Relaxed structures from a DFT study of gaseous AuS; name: gold monosulfide

They can include metastable forms and fragments. An ion may have rearranged or come apart. Learned potentials proposed many of the starting structures.

The neutral form of AuS (1 Au and 1 S atoms, doublet), relaxed in ωB97X-D3(BJ):
2
pbc="F F F"
Au -0.151 -0.371 -1.026
S 0.151 0.371 1.026

The cation of AuS (1 Au and 1 S atoms, charge +1, triplet), relaxed in ωB97X-D3(BJ):
2
pbc="F F F"
Au -0.141 -0.369 -1.02
S 0.141 0.369 1.02

The anion of AuS (1 Au and 1 S atoms, charge -1, singlet), relaxed in ωB97X-D3(BJ):
2
pbc="F F F"
Au -0.135 -0.347 -1.037
S 0.135 0.347 1.037
